Relaxed structures: F-43m BAs(100) on Pnma PbBr2(100)

8 cells of BAs(100) on 2 of PbBr2(100), with [001] along [010]; the film is strained by +0.1% and −1.0% in the plane and +0.3% along its normal. The learned potential PET-MAD placed the film on the substrate, for up to three pairs of terminations. DFT then relaxed up to 6 Å on each side of the interface, with the rest of the substrate held and the rest of the film rigid, and the same atoms of each slab alone.

The interface (80 As, 80 B, 40 Br and 20 Pb atoms), relaxed in r2SCAN+rVV10:
220
Lattice="9.4634 0 0 0 9.5743 0 0 0 60.48" pbc="T T F"
Br 3.577 6.446 7.791
Br 8.309 6.446 7.791
Br 1.194 9.353 8.704
Br 5.926 9.353 8.704
Pb 1.25 6.343 9.559
Pb 5.982 6.343 9.559
Pb 3.546 1.094 10.125
Pb 8.278 1.094 10.125
Br 3.551 4.074 10.519
Br 8.283 4.074 10.519
Br 3.545 8.073 11.633
Br 8.276 8.073 11.633
Br 1.185 1.616 12.087
Br 5.917 1.616 12.087
Br 1.183 5.545 12.971
Br 5.915 5.545 12.971
Pb 1.183 8.703 13.713
Pb 5.915 8.703 13.713
Pb 3.549 3.916 13.968
Pb 8.28 3.916 13.968
Br 3.549 0.75 14.704
Br 8.28 0.75 14.704
Br 3.549 6.341 15.701
Br 8.28 6.341 15.701
Br 1.183 3.233 15.986
Br 5.915 3.233 15.986
Br 1.183 8.825 16.983
Br 5.915 8.825 16.983
Pb 1.183 5.658 17.718
Pb 5.915 5.658 17.718
Pb 3.549 0.871 17.974
Pb 8.28 0.871 17.974
Br 3.549 4.037 18.709
Br 8.28 4.037 18.709
Br 3.549 8.021 19.706
Br 8.28 8.021 19.706
Br 1.183 1.554 19.991
Br 5.915 1.554 19.991
Br 1.183 5.537 20.988
Br 5.915 5.537 20.988
Pb 1.183 8.703 21.724
Pb 5.915 8.703 21.724
Pb 3.549 3.916 21.979
Pb 8.28 3.916 21.979
Br 3.541 0.764 22.603
Br 8.268 0.813 22.705
Br 3.671 6.522 23.54
Br 8.352 6.425 23.722
Br 1.335 3.293 23.999
Br 5.593 3.303 24.368
Br 5.818 9.068 24.967
Br 1.169 8.939 25.078
Pb 1.422 6.085 25.341
Pb 3.539 1.294 25.73
Pb 6.318 6.414 26.178
Pb 7.629 1.011 26.734
Br 8.685 4.244 26.914
Br 3.628 7.156 27.648
Br 1.048 1.196 28.061
Br 5.602 4.314 28.102
As 5.112 0.829 28.272
As 7.49 8.031 28.276
As 2.687 3.09 28.381
As 0.534 5.75 28.361
B 1.484 4.359 29.548
B 8.616 6.759 29.498
B 6.177 9.105 29.482
B 3.966 1.957 29.586
B 3.325 7.325 29.701
B 6.682 3.843 29.788
B 7.923 2.594 29.961
B 2.132 8.558 30.02
As 7.356 0.757 30.718
As 7.45 5.534 30.74
As 2.682 5.589 30.734
As 5.016 7.973 30.747
As 2.781 0.743 30.798
As 0.261 3.198 30.757
As 0.356 7.914 30.766
As 5.092 3.103 30.877
B 1.482 1.936 31.909
B 3.902 4.388 31.944
B 6.212 6.724 31.907
B 8.625 9.176 31.91
B 8.623 4.409 32.027
B 1.506 6.712 32.022
B 6.23 1.913 32.068
B 3.935 9.151 32.053
As 2.686 3.163 33.128
As 7.423 7.943 33.119
As 5.074 0.748 33.244
As 0.331 0.761 33.154
As 7.436 3.161 33.194
As 0.337 5.554 33.218
As 5.067 5.559 33.167
As 2.707 7.938 33.193
B 3.883 1.958 34.373
B 8.615 1.958 34.373
B 1.517 4.352 34.373
B 6.249 4.352 34.373
B 3.883 6.745 34.373
B 8.615 6.745 34.373
B 1.517 9.139 34.373
B 6.249 9.139 34.373
As 2.7 0.761 35.572
As 7.432 0.761 35.572
As 0.334 3.155 35.572
As 5.066 3.155 35.572
As 2.7 5.549 35.572
As 7.432 5.549 35.572
As 0.334 7.942 35.572
As 5.066 7.942 35.572
B 1.517 1.958 36.771
B 6.249 1.958 36.771
B 3.883 4.352 36.771
B 8.615 4.352 36.771
B 1.517 6.745 36.771
B 6.249 6.745 36.771
B 3.883 9.139 36.771
B 8.615 9.139 36.771
As 0.334 0.761 37.97
As 5.066 0.761 37.97
As 2.7 3.155 37.97
As 7.432 3.155 37.97
As 0.334 5.549 37.97
As 5.066 5.549 37.97
As 2.7 7.942 37.97
As 7.432 7.942 37.97
B 3.883 1.958 39.169
B 8.615 1.958 39.169
B 1.517 4.352 39.169
B 6.249 4.352 39.169
B 3.883 6.745 39.169
B 8.615 6.745 39.169
B 1.517 9.139 39.169
B 6.249 9.139 39.169
As 2.7 0.761 40.367
As 7.432 0.761 40.367
As 0.334 3.155 40.367
As 5.066 3.155 40.367
As 2.7 5.549 40.367
As 7.432 5.549 40.367
As 0.334 7.942 40.367
As 5.066 7.942 40.367
B 1.517 1.958 41.566
B 6.249 1.958 41.566
B 3.883 4.352 41.566
B 8.615 4.352 41.566
B 1.517 6.745 41.566
B 6.249 6.745 41.566
B 3.883 9.139 41.566
B 8.615 9.139 41.566
As 0.334 0.761 42.765
As 5.066 0.761 42.765
As 2.7 3.155 42.765
As 7.432 3.155 42.765
As 0.334 5.549 42.765
As 5.066 5.549 42.765
As 2.7 7.942 42.765
As 7.432 7.942 42.765
B 3.883 1.958 43.964
B 8.615 1.958 43.964
B 1.517 4.352 43.964
B 6.249 4.352 43.964
B 3.883 6.745 43.964
B 8.615 6.745 43.964
B 1.517 9.139 43.964
B 6.249 9.139 43.964
As 2.7 0.761 45.163
As 7.432 0.761 45.163
As 0.334 3.155 45.163
As 5.066 3.155 45.163
As 2.7 5.549 45.163
As 7.432 5.549 45.163
As 0.334 7.942 45.163
As 5.066 7.942 45.163
B 1.517 1.958 46.362
B 6.249 1.958 46.362
B 3.883 4.352 46.362
B 8.615 4.352 46.362
B 1.517 6.745 46.362
B 6.249 6.745 46.362
B 3.883 9.139 46.362
B 8.615 9.139 46.362
As 5.059 0.77 47.502
As 2.71 3.147 47.501
As 0.327 5.557 47.502
As 7.442 7.934 47.501
As 0.346 0.752 47.611
As 7.42 3.17 47.608
As 5.078 5.54 47.611
As 2.689 7.957 47.608
B 1.52 4.35 48.613
B 6.252 9.137 48.613
B 3.883 1.958 48.678
B 8.615 6.745 48.678
B 8.612 1.96 48.797
B 3.881 6.747 48.797
B 6.249 4.35 48.907
B 1.517 9.137 48.907
As 7.399 0.723 49.918
As 0.363 3.203 49.919
As 2.667 5.51 49.918
As 5.095 7.99 49.919
As 2.765 0.843 50.054
As 4.999 3.076 50.054
As 7.497 5.63 50.054
As 0.268 7.864 50.054
B 4.422 0.032 50.937
B 5.793 1.403 50.936
B 1.953 2.501 50.94
B 3.356 3.906 50.939
B 9.154 4.819 50.937
B 1.061 6.19 50.936
B 6.685 7.288 50.94
B 8.088 8.693 50.939
As 5.364 0.454 52.694
As 2.404 3.46 52.679
As 0.632 5.241 52.694
As 7.135 8.248 52.679

The strained slab of F-43m BAs(100) alone (80 As and 80 B atoms), relaxed in r2SCAN+rVV10:
160
Lattice="9.4634 0 0 0 9.5743 0 0 0 38.4" pbc="T T F"
As 4.585 0.259 7.117
As 9.318 5.046 7.118
As 2.28 2.713 7.262
As 7.012 7.501 7.263
B 3.876 1.902 8.205
B 1.484 4.322 8.21
B 8.607 6.689 8.205
B 6.214 9.111 8.21
B 8.05 2.567 8.708
B 6.9 3.735 8.694
B 3.318 7.355 8.708
B 2.167 8.523 8.694
As 7.403 0.751 9.378
As 5.093 3.082 9.378
As 2.67 5.539 9.378
As 0.36 7.87 9.378
As 2.736 0.716 9.503
As 0.348 3.142 9.513
As 7.468 5.503 9.503
As 5.079 7.929 9.513
B 3.925 4.352 10.555
B 8.657 9.139 10.556
B 1.516 1.905 10.669
B 6.261 1.93 10.677
B 1.529 6.718 10.677
B 6.247 6.691 10.669
B 8.694 4.382 10.756
B 3.961 9.17 10.756
As 0.343 0.722 11.85
As 2.735 3.141 11.818
As 5.074 5.509 11.85
As 7.466 7.928 11.817
As 5.118 0.766 11.914
As 7.463 3.139 11.871
As 0.387 5.553 11.914
As 2.731 7.926 11.871
B 3.915 1.942 13.06
B 8.647 1.942 13.06
B 1.549 4.336 13.06
B 6.281 4.336 13.06
B 3.915 6.729 13.06
B 8.647 6.729 13.06
B 1.549 9.123 13.06
B 6.281 9.123 13.06
As 2.732 0.746 14.258
As 7.464 0.746 14.258
As 0.366 3.139 14.258
As 5.098 3.139 14.258
As 2.732 5.533 14.258
As 7.464 5.533 14.258
As 0.366 7.926 14.258
As 5.098 7.926 14.258
B 1.549 1.942 15.457
B 6.281 1.942 15.457
B 3.915 4.336 15.457
B 8.647 4.336 15.457
B 1.549 6.729 15.457
B 6.281 6.729 15.457
B 3.915 9.123 15.457
B 8.647 9.123 15.457
As 0.366 0.746 16.656
As 5.098 0.746 16.656
As 2.732 3.139 16.656
As 7.464 3.139 16.656
As 0.366 5.533 16.656
As 5.098 5.533 16.656
As 2.732 7.926 16.656
As 7.464 7.926 16.656
B 3.915 1.942 17.855
B 8.647 1.942 17.855
B 1.549 4.336 17.855
B 6.281 4.336 17.855
B 3.915 6.729 17.855
B 8.647 6.729 17.855
B 1.549 9.123 17.855
B 6.281 9.123 17.855
As 2.732 0.746 19.054
As 7.464 0.746 19.054
As 0.366 3.139 19.054
As 5.098 3.139 19.054
As 2.732 5.533 19.054
As 7.464 5.533 19.054
As 0.366 7.926 19.054
As 5.098 7.926 19.054
B 1.549 1.942 20.253
B 6.281 1.942 20.253
B 3.915 4.336 20.253
B 8.647 4.336 20.253
B 1.549 6.729 20.253
B 6.281 6.729 20.253
B 3.915 9.123 20.253
B 8.647 9.123 20.253
As 0.366 0.746 21.452
As 5.098 0.746 21.452
As 2.732 3.139 21.452
As 7.464 3.139 21.452
As 0.366 5.533 21.452
As 5.098 5.533 21.452
As 2.732 7.926 21.452
As 7.464 7.926 21.452
B 3.915 1.942 22.651
B 8.647 1.942 22.651
B 1.549 4.336 22.651
B 6.281 4.336 22.651
B 3.915 6.729 22.651
B 8.647 6.729 22.651
B 1.549 9.123 22.651
B 6.281 9.123 22.651
As 2.732 0.746 23.849
As 7.464 0.746 23.849
As 0.366 3.139 23.849
As 5.098 3.139 23.849
As 2.732 5.533 23.849
As 7.464 5.533 23.849
As 0.366 7.926 23.849
As 5.098 7.926 23.849
B 1.549 1.942 25.048
B 6.281 1.942 25.048
B 3.915 4.336 25.048
B 8.647 4.336 25.048
B 1.549 6.729 25.048
B 6.281 6.729 25.048
B 3.915 9.123 25.048
B 8.647 9.123 25.048
As 5.09 0.754 26.189
As 2.742 3.131 26.187
As 0.359 5.541 26.189
As 7.474 7.918 26.187
As 0.378 0.736 26.297
As 7.452 3.154 26.294
As 5.11 5.524 26.297
As 2.721 7.941 26.294
B 1.552 4.334 27.3
B 6.283 9.121 27.3
B 3.915 1.942 27.364
B 8.647 6.729 27.364
B 8.644 1.944 27.483
B 3.912 6.731 27.483
B 6.281 4.334 27.593
B 1.549 9.121 27.593
As 7.43 0.707 28.605
As 0.395 3.187 28.605
As 2.699 5.494 28.605
As 5.127 7.974 28.605
As 2.797 0.827 28.74
As 5.031 3.06 28.741
As 7.529 5.614 28.74
As 0.299 7.848 28.741
B 4.454 0.016 29.623
B 5.825 1.387 29.622
B 1.985 2.485 29.627
B 3.388 3.89 29.625
B 9.186 4.803 29.623
B 1.093 6.174 29.622
B 6.717 7.272 29.627
B 8.12 8.677 29.625
As 5.396 0.438 31.38
As 2.435 3.444 31.366
As 0.664 5.225 31.38
As 7.167 8.232 31.366

The interface (80 As, 80 B, 40 Br and 20 Pb atoms), relaxed in r2SCAN+rVV10:
220
Lattice="9.4634 0 0 0 9.5743 0 0 0 60.48" pbc="T T F"
Br 1.184 4.79 6.526
Br 5.916 4.79 6.526
Pb 3.547 3.89 8.021
Pb 8.279 3.89 8.021
Br 3.549 6.201 9.584
Br 8.281 6.201 9.584
Br 1.186 3.035 10.052
Br 5.917 3.035 10.052
Br 1.182 8.888 10.798
Br 5.914 8.888 10.798
Pb 1.183 5.577 11.634
Pb 5.915 5.577 11.634
Pb 3.545 0.784 11.995
Pb 8.276 0.784 11.995
Br 3.548 4.048 12.716
Br 8.279 4.048 12.716
Br 3.549 8.021 13.705
Br 8.28 8.021 13.705
Br 1.183 1.554 13.99
Br 5.915 1.554 13.99
Br 1.183 5.537 14.987
Br 5.915 5.537 14.987
Pb 1.183 8.703 15.723
Pb 5.915 8.703 15.723
Pb 3.549 3.916 15.978
Pb 8.28 3.916 15.978
Br 3.549 0.75 16.714
Br 8.28 0.75 16.714
Br 3.549 6.341 17.711
Br 8.28 6.341 17.711
Br 1.183 3.233 17.996
Br 5.915 3.233 17.996
Br 1.183 8.825 18.993
Br 5.915 8.825 18.993
Pb 1.183 5.658 19.728
Pb 5.915 5.658 19.728
Pb 3.549 0.871 19.984
Pb 8.28 0.871 19.984
Br 3.549 4.037 20.719
Br 8.28 4.037 20.719
Br 3.549 8.021 21.716
Br 8.28 8.021 21.716
Br 1.183 1.554 22.001
Br 5.915 1.554 22.001
Br 5.918 5.525 22.928
Br 1.235 5.566 23.059
Pb 5.937 8.737 23.721
Pb 1.155 8.787 23.689
Pb 3.601 3.822 23.986
Pb 8.29 3.978 24.07
Br 3.555 0.599 24.922
Br 8.29 0.619 24.921
Br 3.852 6.372 25.735
Br 8.116 6.41 25.743
Br 5.944 3.231 25.928
Br 1.246 3.251 25.967
Pb 1.382 5.845 27.306
Pb 5.844 5.31 27.939
Br 2.179 1.349 28.982
Br 8.805 4.184 29.024
As 5.294 2.984 29.527
As 0.708 7.915 29.523
As 7.687 0.602 29.564
As 3.177 5.568 29.607
B 6.61 1.912 30.714
B 4.191 4.179 30.745
B 1.858 6.718 30.731
B 8.969 9.071 30.723
B 8.429 4.788 30.943
B 2.416 1.264 30.966
B 7.206 6.013 31.236
B 3.628 0.091 31.314
As 0.708 0.629 31.998
As 5.419 0.72 31.991
As 3.043 3.004 31.983
As 7.746 3.103 31.994
As 5.409 5.394 31.974
As 0.657 5.497 31.956
As 7.806 7.822 31.964
As 3.005 7.875 32.019
B 8.979 1.886 33.14
B 1.825 4.228 33.13
B 4.252 6.668 33.145
B 6.573 9.017 33.14
B 9 6.66 33.238
B 4.236 1.906 33.256
B 6.571 4.214 33.257
B 1.809 9.025 33.276
As 3.036 5.446 34.347
As 3.037 0.668 34.418
As 7.776 0.665 34.351
As 0.671 3.063 34.383
As 5.401 3.06 34.448
As 7.774 5.451 34.407
As 0.668 7.842 34.449
As 5.408 7.844 34.381
B 1.855 1.861 35.593
B 6.587 1.861 35.593
B 4.221 4.255 35.593
B 8.953 4.255 35.593
B 1.855 6.648 35.593
B 6.587 6.648 35.593
B 4.221 9.042 35.593
B 8.953 9.042 35.593
As 0.672 0.665 36.791
As 5.404 0.665 36.791
As 3.038 3.058 36.791
As 7.77 3.058 36.791
As 0.672 5.452 36.791
As 5.404 5.452 36.791
As 3.038 7.845 36.791
As 7.77 7.845 36.791
B 4.221 1.861 37.99
B 8.953 1.861 37.99
B 1.855 4.255 37.99
B 6.587 4.255 37.99
B 4.221 6.648 37.99
B 8.953 6.648 37.99
B 1.855 9.042 37.99
B 6.587 9.042 37.99
As 3.038 0.665 39.189
As 7.77 0.665 39.189
As 0.672 3.058 39.189
As 5.404 3.058 39.189
As 3.038 5.452 39.189
As 7.77 5.452 39.189
As 0.672 7.845 39.189
As 5.404 7.845 39.189
B 1.855 1.861 40.388
B 6.587 1.861 40.388
B 4.221 4.255 40.388
B 8.953 4.255 40.388
B 1.855 6.648 40.388
B 6.587 6.648 40.388
B 4.221 9.042 40.388
B 8.953 9.042 40.388
As 0.672 0.665 41.587
As 5.404 0.665 41.587
As 3.038 3.058 41.587
As 7.77 3.058 41.587
As 0.672 5.452 41.587
As 5.404 5.452 41.587
As 3.038 7.845 41.587
As 7.77 7.845 41.587
B 4.221 1.861 42.786
B 8.953 1.861 42.786
B 1.855 4.255 42.786
B 6.587 4.255 42.786
B 4.221 6.648 42.786
B 8.953 6.648 42.786
B 1.855 9.042 42.786
B 6.587 9.042 42.786
As 3.038 0.665 43.985
As 7.77 0.665 43.985
As 0.672 3.058 43.985
As 5.404 3.058 43.985
As 3.038 5.452 43.985
As 7.77 5.452 43.985
As 0.672 7.845 43.985
As 5.404 7.845 43.985
B 1.855 1.861 45.184
B 6.587 1.861 45.184
B 4.221 4.255 45.184
B 8.953 4.255 45.184
B 1.855 6.648 45.184
B 6.587 6.648 45.184
B 4.221 9.042 45.184
B 8.953 9.042 45.184
As 0.672 0.665 46.382
As 5.404 0.665 46.382
As 3.038 3.058 46.382
As 7.77 3.058 46.382
As 0.672 5.452 46.382
As 5.404 5.452 46.382
As 3.038 7.845 46.382
As 7.77 7.845 46.382
B 4.221 1.861 47.581
B 8.953 1.861 47.581
B 1.855 4.255 47.581
B 6.587 4.255 47.581
B 4.221 6.648 47.581
B 8.953 6.648 47.581
B 1.855 9.042 47.581
B 6.587 9.042 47.581
As 7.763 0.673 48.722
As 5.414 3.05 48.72
As 3.031 5.46 48.722
As 0.683 7.837 48.72
As 3.05 0.655 48.83
As 0.661 3.073 48.827
As 7.782 5.443 48.83
As 5.393 7.86 48.827
B 4.224 4.253 49.833
B 8.956 9.04 49.833
B 6.587 1.861 49.897
B 1.855 6.648 49.897
B 1.853 1.863 50.016
B 6.585 6.651 50.016
B 8.953 4.253 50.126
B 4.221 9.04 50.126
As 0.639 0.625 51.138
As 3.067 3.106 51.138
As 5.371 5.413 51.138
As 7.799 7.893 51.138
As 5.469 0.746 51.273
As 7.703 2.98 51.274
As 0.738 5.533 51.273
As 2.972 7.767 51.274
B 8.497 1.306 52.155
B 4.657 2.404 52.16
B 6.061 3.809 52.158
B 2.395 4.722 52.156
B 3.765 6.093 52.155
B 9.389 7.191 52.16
B 1.329 8.596 52.158
B 7.126 9.509 52.156
As 8.068 0.357 53.913
As 5.108 3.363 53.899
As 3.336 5.144 53.913
As 0.376 8.151 53.899

The interface (80 As, 80 B, 40 Br and 20 Pb atoms), relaxed in r2SCAN+rVV10:
220
Lattice="9.4634 0 0 0 9.5743 0 0 0 61.44" pbc="T T F"
Br 1.184 4.79 6.951
Br 5.916 4.79 6.951
Pb 3.547 3.89 8.447
Pb 8.279 3.89 8.447
Br 3.549 6.201 10.01
Br 8.281 6.201 10.01
Br 1.186 3.035 10.477
Br 5.917 3.035 10.477
Br 1.182 8.888 11.223
Br 5.914 8.888 11.223
Pb 1.183 5.577 12.06
Pb 5.915 5.577 12.06
Pb 3.545 0.784 12.421
Pb 8.276 0.784 12.421
Br 3.548 4.048 13.141
Br 8.279 4.048 13.141
Br 3.549 8.021 14.131
Br 8.28 8.021 14.131
Br 1.183 1.554 14.416
Br 5.915 1.554 14.416
Br 1.183 5.537 15.413
Br 5.915 5.537 15.413
Pb 1.183 8.703 16.148
Pb 5.915 8.703 16.148
Pb 3.549 3.916 16.404
Pb 8.28 3.916 16.404
Br 3.549 0.75 17.139
Br 8.28 0.75 17.139
Br 3.549 6.341 18.136
Br 8.28 6.341 18.136
Br 1.183 3.233 18.421
Br 5.915 3.233 18.421
Br 1.183 8.825 19.418
Br 5.915 8.825 19.418
Pb 1.183 5.658 20.154
Pb 5.915 5.658 20.154
Pb 3.549 0.871 20.409
Pb 8.28 0.871 20.409
Br 3.549 4.037 21.145
Br 8.28 4.037 21.145
Br 3.549 8.021 22.142
Br 8.28 8.021 22.142
Br 1.183 1.554 22.427
Br 5.915 1.554 22.427
Br 5.908 5.548 23.432
Br 1.211 5.613 23.474
Pb 5.91 8.69 24.09
Pb 1.172 8.794 24.131
Pb 3.475 3.829 24.454
Pb 8.39 3.916 24.489
Br 3.534 0.541 25.362
Br 8.297 0.515 25.38
Br 5.932 2.989 26.258
Br 1.215 3.326 26.261
Br 8.095 6.191 26.442
Br 3.792 6.267 26.455
Pb 5.862 5.129 27.965
Br 8.621 2.479 28.83
Br 3.528 3.261 29.027
Pb 1.378 4.915 29.431
B 8.262 2.679 30.779
B 7.108 3.872 31.194
B 3.845 7.784 31.234
B 2.638 8.961 31.222
As 0.574 3.361 31.799
As 7.801 5.695 31.753
As 3.122 5.952 31.763
As 0.824 8.262 31.758
As 7.689 0.996 31.911
As 3.26 1.18 31.872
As 5.329 3.261 31.907
As 5.651 8.407 31.856
B 1.87 2.241 32.985
B 4.251 4.665 32.979
B 6.655 6.97 32.973
B 9.039 9.414 32.977
B 8.993 4.595 33.064
B 1.882 7.026 33.054
B 4.284 9.414 33.112
B 6.589 2.177 33.164
As 0.727 1.032 34.231
As 3.042 3.469 34.214
As 0.706 5.812 34.244
As 5.45 5.824 34.217
As 7.854 8.178 34.206
As 7.819 3.418 34.303
As 3.079 8.197 34.295
As 5.435 1.024 34.361
B 1.884 4.631 35.45
B 6.62 4.623 35.45
B 9.004 7.005 35.447
B 4.229 2.25 35.456
B 9.004 2.215 35.458
B 4.271 7.003 35.456
B 1.897 9.408 35.454
B 6.652 9.374 35.453
As 3.079 1.027 36.651
As 7.811 1.027 36.651
As 0.714 3.421 36.651
As 5.445 3.421 36.651
As 3.079 5.814 36.651
As 7.811 5.814 36.651
As 0.714 8.208 36.651
As 5.445 8.208 36.651
B 1.897 2.224 37.85
B 6.628 2.224 37.85
B 4.263 4.617 37.85
B 8.994 4.617 37.85
B 1.897 7.011 37.85
B 6.628 7.011 37.85
B 4.263 9.405 37.85
B 8.994 9.405 37.85
As 0.714 1.027 39.049
As 5.445 1.027 39.049
As 3.079 3.421 39.049
As 7.811 3.421 39.049
As 0.714 5.814 39.049
As 5.445 5.814 39.049
As 3.079 8.208 39.049
As 7.811 8.208 39.049
B 4.263 2.224 40.248
B 8.994 2.224 40.248
B 1.897 4.617 40.248
B 6.628 4.617 40.248
B 4.263 7.011 40.248
B 8.994 7.011 40.248
B 1.897 9.405 40.248
B 6.628 9.405 40.248
As 3.079 1.027 41.446
As 7.811 1.027 41.446
As 0.714 3.421 41.446
As 5.445 3.421 41.446
As 3.079 5.814 41.446
As 7.811 5.814 41.446
As 0.714 8.208 41.446
As 5.445 8.208 41.446
B 1.897 2.224 42.645
B 6.628 2.224 42.645
B 4.263 4.617 42.645
B 8.994 4.617 42.645
B 1.897 7.011 42.645
B 6.628 7.011 42.645
B 4.263 9.405 42.645
B 8.994 9.405 42.645
As 0.714 1.027 43.844
As 5.445 1.027 43.844
As 3.079 3.421 43.844
As 7.811 3.421 43.844
As 0.714 5.814 43.844
As 5.445 5.814 43.844
As 3.079 8.208 43.844
As 7.811 8.208 43.844
B 4.263 2.224 45.043
B 8.994 2.224 45.043
B 1.897 4.617 45.043
B 6.628 4.617 45.043
B 4.263 7.011 45.043
B 8.994 7.011 45.043
B 1.897 9.405 45.043
B 6.628 9.405 45.043
As 3.079 1.027 46.242
As 7.811 1.027 46.242
As 0.714 3.421 46.242
As 5.445 3.421 46.242
As 3.079 5.814 46.242
As 7.811 5.814 46.242
As 0.714 8.208 46.242
As 5.445 8.208 46.242
B 1.897 2.224 47.441
B 6.628 2.224 47.441
B 4.263 4.617 47.441
B 8.994 4.617 47.441
B 1.897 7.011 47.441
B 6.628 7.011 47.441
B 4.263 9.405 47.441
B 8.994 9.405 47.441
As 0.714 1.027 48.64
As 5.445 1.027 48.64
As 3.079 3.421 48.64
As 7.811 3.421 48.64
As 0.714 5.814 48.64
As 5.445 5.814 48.64
As 3.079 8.208 48.64
As 7.811 8.208 48.64
B 4.262 2.222 49.816
B 1.897 4.616 49.839
B 6.628 4.616 49.794
B 8.994 7.009 49.816
B 1.896 9.403 49.794
B 6.629 9.403 49.839
B 8.994 2.222 49.885
B 4.262 7.009 49.885
As 3.065 1.013 50.975
As 5.46 3.436 50.976
As 7.796 5.8 50.975
As 0.728 8.223 50.976
As 7.784 0.999 51.08
As 0.741 3.449 51.078
As 3.052 5.786 51.08
As 5.473 8.236 51.078
B 6.51 2.182 52.216
B 2.013 2.262 52.215
B 4.22 4.494 52.219
B 9.036 4.737 52.217
B 1.778 6.969 52.216
B 6.744 7.049 52.215
B 8.951 9.281 52.219
B 4.304 9.525 52.217
As 0.737 0.998 53.371
As 7.778 3.454 53.368
As 5.468 5.785 53.371
As 3.046 8.241 53.368
As 5.191 1.285 53.558
As 3.329 3.161 53.557
As 0.46 6.073 53.558
As 8.061 7.948 53.557
B 8.996 2.236 54.244
B 4.265 7.023 54.244
B 6.633 4.627 54.45
B 1.901 9.414 54.45

The strained slab of F-43m BAs(100) alone (80 As and 80 B atoms), relaxed in r2SCAN+rVV10:
160
Lattice="9.4634 0 0 0 9.5743 0 0 0 38.4" pbc="T T F"
B 8.414 2.848 7.548
B 7.236 4.035 7.548
B 3.683 7.635 7.546
B 2.505 8.822 7.547
As 3.162 1.048 8.176
As 7.757 1.047 8.176
As 5.444 3.377 8.18
As 0.743 3.506 8.18
As 3.025 5.835 8.175
As 7.893 5.835 8.176
As 0.713 8.163 8.179
As 5.475 8.294 8.179
B 1.901 2.228 9.338
B 4.286 4.655 9.338
B 6.632 7.016 9.338
B 9.019 9.441 9.338
B 6.632 2.24 9.468
B 9.018 4.642 9.468
B 1.9 7.026 9.468
B 4.287 9.43 9.468
As 0.728 1.047 10.586
As 3.094 3.441 10.573
As 5.46 5.835 10.586
As 7.825 8.228 10.573
As 5.46 1.048 10.662
As 7.825 3.441 10.669
As 0.727 5.834 10.662
As 3.094 8.229 10.668
B 9.014 2.239 11.82
B 4.268 2.254 11.812
B 1.919 4.629 11.812
B 6.637 4.644 11.82
B 4.282 7.026 11.819
B 9 7.041 11.813
B 1.905 9.431 11.819
B 6.651 9.416 11.812
As 3.094 1.048 13.014
As 7.825 1.048 13.014
As 0.728 3.441 13.014
As 5.46 3.441 13.014
As 3.094 5.835 13.014
As 7.825 5.835 13.014
As 0.728 8.229 13.014
As 5.46 8.229 13.014
B 1.911 2.245 14.213
B 6.642 2.245 14.213
B 4.277 4.638 14.213
B 9.008 4.638 14.213
B 1.911 7.032 14.213
B 6.642 7.032 14.213
B 4.277 9.425 14.213
B 9.008 9.425 14.213
As 0.728 1.048 15.412
As 5.46 1.048 15.412
As 3.094 3.441 15.412
As 7.825 3.441 15.412
As 0.728 5.835 15.412
As 5.46 5.835 15.412
As 3.094 8.229 15.412
As 7.825 8.229 15.412
B 4.277 2.245 16.611
B 9.008 2.245 16.611
B 1.911 4.638 16.611
B 6.642 4.638 16.611
B 4.277 7.032 16.611
B 9.008 7.032 16.611
B 1.911 9.425 16.611
B 6.642 9.425 16.611
As 3.094 1.048 17.81
As 7.825 1.048 17.81
As 0.728 3.441 17.81
As 5.46 3.441 17.81
As 3.094 5.835 17.81
As 7.825 5.835 17.81
As 0.728 8.229 17.81
As 5.46 8.229 17.81
B 1.911 2.245 19.009
B 6.642 2.245 19.009
B 4.277 4.638 19.009
B 9.008 4.638 19.009
B 1.911 7.032 19.009
B 6.642 7.032 19.009
B 4.277 9.425 19.009
B 9.008 9.425 19.009
As 0.728 1.048 20.208
As 5.46 1.048 20.208
As 3.094 3.441 20.208
As 7.825 3.441 20.208
As 0.728 5.835 20.208
As 5.46 5.835 20.208
As 3.094 8.229 20.208
As 7.825 8.229 20.208
B 4.277 2.245 21.407
B 9.008 2.245 21.407
B 1.911 4.638 21.407
B 6.642 4.638 21.407
B 4.277 7.032 21.407
B 9.008 7.032 21.407
B 1.911 9.425 21.407
B 6.642 9.425 21.407
As 3.094 1.048 22.606
As 7.825 1.048 22.606
As 0.728 3.441 22.606
As 5.46 3.441 22.606
As 3.094 5.835 22.606
As 7.825 5.835 22.606
As 0.728 8.229 22.606
As 5.46 8.229 22.606
B 1.911 2.245 23.804
B 6.642 2.245 23.804
B 4.277 4.638 23.804
B 9.008 4.638 23.804
B 1.911 7.032 23.804
B 6.642 7.032 23.804
B 4.277 9.425 23.804
B 9.008 9.425 23.804
As 0.728 1.048 25.003
As 5.46 1.048 25.003
As 3.094 3.441 25.003
As 7.825 3.441 25.003
As 0.728 5.835 25.003
As 5.46 5.835 25.003
As 3.094 8.229 25.003
As 7.825 8.229 25.003
B 4.276 2.243 26.18
B 9.008 2.242 26.249
B 1.911 4.637 26.202
B 6.642 4.637 26.158
B 4.276 7.029 26.249
B 9.008 7.03 26.18
B 1.91 9.424 26.158
B 6.643 9.424 26.202
As 3.079 1.033 27.339
As 5.474 3.456 27.339
As 7.811 5.82 27.339
As 0.742 8.243 27.339
As 7.798 1.019 27.444
As 0.755 3.47 27.441
As 3.066 5.806 27.444
As 5.487 8.257 27.441
B 6.524 2.203 28.58
B 2.027 2.282 28.578
B 4.234 4.515 28.583
B 9.05 4.758 28.581
B 1.792 6.99 28.58
B 6.758 7.07 28.578
B 8.966 9.302 28.583
B 4.318 9.545 28.581
As 0.751 1.018 29.735
As 7.792 3.474 29.732
As 5.482 5.805 29.735
As 3.06 8.262 29.732
As 5.205 1.306 29.922
As 3.343 3.182 29.92
As 0.474 6.093 29.922
As 8.075 7.969 29.92
B 9.011 2.257 30.607
B 4.279 7.044 30.607
B 6.647 4.648 30.813
B 1.915 9.435 30.813
